Relaxed structures: Co(0001) on MgAl2O4(001) (spinel structure)

The metal film is strained to fit the substrate, and the learned potential PET-MAD placed it. DFT then relaxed the substrate's upper half and the film's two nearest planes, with the rest of the film rigid.

The interface (16 Al, 48 Co, 8 Mg and 32 O atoms), relaxed in r2SCAN+rVV10:
104
Lattice="5.7061 5.7061 0 -5.7061 5.7061 0 0 0 25.2161" pbc="T T F"
O 0 2.95 5.5
O 0.004 5.427 5.535
O -0.007 8.838 5.535
O -0.004 11.315 5.502
Mg -1.418 1.421 5.718
Mg 1.419 1.432 5.716
O -2.769 3.023 5.719
O 2.767 3.025 5.738
O -2.94 5.535 5.719
O 2.936 5.534 5.738
Al -1.378 4.291 5.783
Al 1.39 4.299 5.802
Al -1.391 9.967 5.802
Al 1.378 9.973 5.784
Mg -0.001 7.133 6.464
O -4.114 4.265 7.608
O -1.593 4.294 7.608
O 1.6 4.295 7.634
O 4.105 4.264 7.634
Al -2.826 5.7 7.714
O -4.065 7.128 7.731
O 4.064 7.136 7.731
Al 2.826 8.565 7.715
Al 2.828 5.705 7.757
O -1.541 7.128 7.762
O 1.539 7.137 7.762
Al -2.83 8.56 7.757
Mg 0 4.28 8.686
Mg 0 9.986 8.686
Al -1.423 1.445 9.6
O -2.855 5.828 9.587
O 2.856 5.916 9.643
Al -4.285 7.114 9.599
O -2.856 8.348 9.645
O 2.854 8.437 9.587
Al -1.413 7.114 9.656
Al 1.413 7.15 9.656
O 0.019 0.174 9.758
O -0.02 2.679 9.758
O -0.022 5.856 9.799
O 0.022 8.409 9.801
Mg -2.853 4.28 10.784
O -1.271 1.379 11.614
O 1.269 1.473 11.615
Al -0.052 2.855 11.613
Al -5.657 5.703 11.611
O 1.295 7.071 11.584
O -1.293 7.188 11.587
Al -0.049 5.688 11.672
Mg 2.858 5.719 11.678
Mg -2.856 8.539 11.68
Al 0.053 8.573 11.676
O 1.264 4.229 11.828
O -1.232 4.26 11.827
O -1.264 10.032 11.83
O 1.232 10.008 11.827
Co -1.638 4.112 13.928
Co -4.115 4.505 13.925
Co 1.187 1.263 13.988
Co -1.249 1.664 13.992
Co 0.823 3.716 14.024
Co 4.836 4.907 14.028
Co -2.086 6.527 14.07
Co 2.046 7.81 14.07
Co 0.237 6.005 14.303
Co -0.268 8.316 14.305
Co 3.081 3.11 14.361
Co 2.586 5.508 14.363
Co -0.214 2.608 15.978
Co -2.582 3.089 15.964
Co -3.088 5.445 15.961
Co -5.455 5.937 15.977
Co -0.744 4.936 16.078
Co 3.637 6.456 16.117
Co -3.596 7.788 16.12
Co 0.776 9.321 16.086
Co 1.635 4.483 16.172
Co 1.238 6.941 16.162
Co -1.217 7.324 16.162
Co -1.61 9.775 16.174
Co 1.167 1.222 18.091
Co -1.211 1.697 18.091
Co 3.069 3.124 18.091
Co 0.691 3.599 18.091
Co -1.686 4.075 18.091
Co -4.064 4.55 18.091
Co 4.971 5.026 18.091
Co 2.593 5.501 18.091
Co 0.216 5.977 18.091
Co -2.162 6.453 18.091
Co 2.118 7.879 18.091
Co -0.26 8.354 18.091
Co -0.26 0.746 20.095
Co 1.642 2.648 20.095
Co -0.735 3.124 20.095
Co -3.113 3.599 20.095
Co 3.544 4.55 20.095
Co 1.167 5.026 20.095
Co -1.211 5.501 20.095
Co -3.588 5.977 20.095
Co 3.069 6.928 20.095
Co 0.691 7.403 20.095
Co -1.686 7.879 20.095
Co 0.216 9.781 20.095

The substrate's slab alone (16 Al, 8 Mg and 32 O atoms), relaxed in r2SCAN+rVV10:
56
Lattice="5.7061 5.7061 0 -5.7061 5.7061 0 0 0 25.2161" pbc="T T F"
O 0 2.95 5.5
O 0.004 5.427 5.535
O -0.007 8.838 5.535
O -0.004 11.315 5.502
Mg -1.418 1.421 5.718
Mg 1.419 1.432 5.716
O -2.769 3.023 5.719
O 2.767 3.025 5.738
O -2.94 5.535 5.719
O 2.936 5.534 5.738
Al -1.378 4.291 5.783
Al 1.39 4.299 5.802
Al -1.391 9.967 5.802
Al 1.378 9.973 5.784
Mg -0.001 7.133 6.464
O -4.114 4.265 7.608
O -1.593 4.294 7.608
O 1.6 4.295 7.634
O 4.105 4.264 7.634
Al -2.826 5.7 7.714
O -4.065 7.128 7.731
O 4.064 7.136 7.731
Al 2.826 8.565 7.715
Al 2.828 5.705 7.757
O -1.541 7.128 7.762
O 1.539 7.137 7.762
Al -2.83 8.56 7.757
Mg 0 4.28 8.686
Mg 0 9.986 8.686
Al -1.424 1.452 9.616
O -2.848 5.819 9.613
O 2.85 5.922 9.643
Al -4.28 7.108 9.617
O -2.849 8.345 9.644
O 2.849 8.446 9.612
O 0.015 0.173 9.741
O -0.015 2.679 9.74
Al -1.42 7.106 9.66
Al 1.422 7.16 9.658
O -0.014 5.872 9.767
O 0.015 8.394 9.767
Mg -2.852 4.28 10.908
O -1.254 1.345 11.636
O 1.255 1.511 11.635
Al -0.019 2.888 11.571
Al -0.008 5.656 11.59
Al 0.015 8.608 11.591
Al 0.02 11.376 11.572
Mg 2.849 2.861 11.658
Mg 2.861 5.698 11.657
O 1.258 7.046 11.654
O -1.254 7.22 11.655
O -1.147 4.276 11.838
O 1.148 9.991 11.84
O 1.33 4.278 11.869
O -1.328 9.99 11.871

The strained film alone (48 Co atoms), relaxed in r2SCAN+rVV10:
48
Lattice="5.7061 5.7061 0 -5.7061 5.7061 0 0 0 25.2161" pbc="T T F"
Co -1.159 1.407 14.125
Co 0.743 3.311 14.125
Co -1.635 3.786 14.124
Co -4.012 4.264 14.127
Co 2.645 5.213 14.124
Co 0.266 5.687 14.125
Co -2.11 6.162 14.122
Co -4.485 6.641 14.124
Co 2.171 7.59 14.122
Co -0.208 8.064 14.125
Co -2.589 8.538 14.126
Co -0.684 10.443 14.123
Co -0.148 2.299 16.076
Co -2.527 2.772 16.076
Co 1.755 4.199 16.076
Co -0.624 4.675 16.076
Co -2.997 5.154 16.076
Co -5.377 5.624 16.075
Co 3.657 6.103 16.076
Co 1.282 6.58 16.075
Co -1.098 7.051 16.076
Co -3.479 7.529 16.077
Co 0.801 8.955 16.076
Co -1.572 9.433 16.076
Co -1.144 1.393 18.077
Co 0.758 3.295 18.077
Co -1.619 3.77 18.077
Co -3.997 4.246 18.077
Co 2.66 5.197 18.077
Co 0.283 5.672 18.077
Co -2.095 6.148 18.077
Co -4.472 6.623 18.077
Co 2.185 7.574 18.077
Co -0.193 8.05 18.077
Co -2.57 8.525 18.077
Co -0.668 10.427 18.077
Co -0.193 0.441 20.081
Co 1.709 2.344 20.081
Co -0.668 2.819 20.081
Co -3.046 3.295 20.081
Co 3.611 4.246 20.081
Co 1.234 4.721 20.081
Co -1.144 5.197 20.081
Co -3.521 5.672 20.081
Co 3.136 6.623 20.081
Co 0.758 7.099 20.081
Co -1.619 7.574 20.081
Co 0.283 9.476 20.081
